Relaxed surfaces of Ti19Hf2Al39 (Pmmm)

Miller indices refer to the conventional cell with roughly a = 4.0 Å, b = 4.0 Å, c = 60.9 Å. A slab's termination, or an adsorbate's site, needn't be the most stable one. Unless it was free, the lattice is the bulk crystal's, which may come from another functional.

A (001) slab (39 Al, 2 Hf and 19 Ti atoms, net moment 1.5 μB), relaxed in r2SCAN with the first 48 atoms held:
60
Lattice="3.9624 0 0 0 3.9623 0 0 0 74.0381" pbc="T T F"
Al 1.981 0 13.538
Al 0 1.981 13.538
Ti 0 0 15.416
Al 1.981 1.981 15.613
Al 0 1.981 17.482
Ti 1.981 0 17.679
Al 0 0 19.558
Al 1.981 1.981 19.558
Ti 1.981 0 21.437
Al 0 1.981 21.639
Al 0 0 23.504
Ti 1.981 1.981 23.703
Al 1.981 0 25.585
Al 0 1.981 25.586
Ti 1.981 1.981 27.465
Al 0 0 27.667
Al 1.981 0 29.533
Ti 0 1.981 29.733
Al 0 0 31.615
Al 1.981 1.981 31.613
Ti 0 1.981 33.496
Al 1.981 0 33.696
Al 1.981 1.981 35.566
Ti 0 0 35.757
Al 1.981 0 37.651
Al 0 1.981 37.651
Hf 0 0 39.647
Al 1.981 1.981 39.941
Ti 1.981 0 42.01
Ti 0 1.981 42.01
Al 1.981 1.981 44.079
Hf 0 0 44.373
Al 1.981 0 46.368
Al 0 1.981 46.369
Ti 0 0 48.263
Al 1.981 1.981 48.453
Al 1.981 0 50.323
Ti 0 1.981 50.523
Al 0 0 52.405
Al 1.981 1.981 52.407
Ti 0 1.981 54.286
Al 1.981 0 54.487
Al 0 0 56.353
Ti 1.981 1.981 56.555
Al 1.981 0 58.435
Al 0 1.981 58.434
Ti 1.981 1.981 60.316
Al 0 0 60.516
Al 1.981 1.981 7.472
Ti 0 0 7.735
Al 1.981 0 9.554
Al 0 1.981 9.55
Al 1.981 1.981 11.548
Ti 0 0 11.569
Al 0 1.981 62.388
Ti 1.981 0 62.577
Al 0 0 64.481
Al 1.981 1.981 64.481
Ti 1.981 0 66.306
Al 0 1.981 66.548

A (001) slab (39 Al, 2 Hf and 19 Ti atoms, net moment 1.7 μB), relaxed in r2SCAN with the first 48 atoms held:
60
Lattice="3.9624 0 0 0 3.9623 0 0 0 74.0424" pbc="T T F"
Al 1.981 1.981 13.526
Ti 0 0 13.724
Al 1.981 0 15.602
Al 0 1.981 15.602
Ti 0 0 17.583
Al 1.981 1.981 17.583
Al 1.981 0 19.564
Al 0 1.981 19.564
Ti 0 0 21.442
Al 1.981 1.981 21.639
Al 0 1.981 23.508
Ti 1.981 0 23.705
Al 0 0 25.584
Al 1.981 1.981 25.584
Ti 1.981 0 27.464
Al 0 1.981 27.666
Al 0 0 29.53
Ti 1.981 1.981 29.73
Al 1.981 0 31.611
Al 0 1.981 31.612
Ti 1.981 1.981 33.491
Al 0 0 33.693
Al 1.981 0 35.559
Ti 0 1.981 35.76
Al 0 0 37.641
Al 1.981 1.981 37.639
Ti 0 1.981 39.523
Al 1.981 0 39.723
Al 1.981 1.981 41.593
Ti 0 0 41.783
Al 1.981 0 43.678
Al 0 1.981 43.677
Hf 0 0 45.673
Al 1.981 1.981 45.967
Ti 1.981 0 48.036
Ti 0 1.981 48.036
Al 1.981 1.981 50.106
Hf 0 0 50.399
Al 1.981 0 52.395
Al 0 1.981 52.395
Ti 0 0 54.29
Al 1.981 1.981 54.48
Al 1.981 0 56.35
Ti 0 1.981 56.55
Al 0 0 58.431
Al 1.981 1.981 58.433
Ti 0 1.981 60.313
Al 1.981 0 60.513
Al 0 1.981 7.494
Ti 1.981 0 7.744
Al 0 0 9.564
Al 1.981 1.981 9.564
Ti 1.981 0 11.468
Al 0 1.981 11.653
Al 0 0 62.384
Ti 1.981 1.981 62.572
Al 1.981 0 64.477
Al 0 1.981 64.477
Ti 1.981 1.981 66.302
Al 0 0 66.543
